Relaxed crystal structures

ZrPt5P (P4/mmm), relaxed in r2SCAN:
{"group": "P4/mmm", "cell": {"a": 3.999, "c": 6.964}, "sites": [["Pt", "1a", 0, 0, 0], ["Pt", "4i", 0, 0.5, 0.2932], ["Zr", "1c", 0.5, 0.5, 0], ["P", "1b", 0, 0, 0.5]]}

NbPt5P (P4/mmm), relaxed in PBEsol:
{"group": "P4/mmm", "cell": {"a": 3.937, "c": 6.917}, "sites": [["Pt", "1a", 0, 0, 0], ["Pt", "4i", 0, 0.5, 0.2894], ["Nb", "1c", 0.5, 0.5, 0], ["P", "1b", 0, 0, 0.5]]}

NbPt5Si (P4/mmm), relaxed in PBEsol:
{"group": "P4/mmm", "cell": {"a": 3.95, "c": 6.882}, "sites": [["Pt", "1a", 0, 0, 0], ["Pt", "4i", 0, 0.5, 0.2879], ["Nb", "1c", 0.5, 0.5, 0], ["Si", "1b", 0, 0, 0.5]]}

NbPt5Si (P4/mmm), relaxed in r2SCAN:
{"group": "P4/mmm", "cell": {"a": 3.963, "c": 6.931}, "sites": [["Pt", "1a", 0, 0, 0], ["Pt", "4i", 0, 0.5, 0.289], ["Nb", "1c", 0.5, 0.5, 0], ["Si", "1b", 0, 0, 0.5]]}

CrPt5P (P4/mmm), relaxed in r2SCAN:
{"group": "P4/mmm", "cell": {"a": 3.905, "c": 6.922}, "sites": [["Pt", "1a", 0, 0, 0], ["Pt", "4i", 0, 0.5, 0.2908], ["Cr", "1c", 0.5, 0.5, 0], ["P", "1b", 0, 0, 0.5]]}

TaPt5Si (P4/nmm), relaxed in r2SCAN:
{"group": "P4/nmm", "origin": 1, "cell": {"a": 3.957, "c": 13.865}, "sites": [["Pt", "2a", 0, 0, 0], ["Pt", "2b", 0, 0, 0.5], ["Pt", "4f", 0, 0, 0.2885], ["Pt", "2c", 0, 0.5, 0.854], ["Ta", "2c", 0, 0.5, 0.1429], ["Si", "2c", 0, 0.5, 0.6056]]}

TaPt5Si (P4/mmm), relaxed in r2SCAN:
{"group": "P4/mmm", "cell": {"a": 3.955, "c": 20.815}, "sites": [["Ta", "1a", 0, 0, 0], ["Pt", "1c", 0.5, 0.5, 0], ["Pt", "4i", 0, 0.5, 0.0967], ["Ta", "2h", 0.5, 0.5, 0.1907], ["Pt", "2g", 0, 0, 0.1937], ["Pt", "4i", 0, 0.5, 0.2883], ["Si", "2g", 0, 0, 0.3588], ["Pt", "4i", 0, 0.5, 0.4297], ["Si", "1d", 0.5, 0.5, 0.5]]}
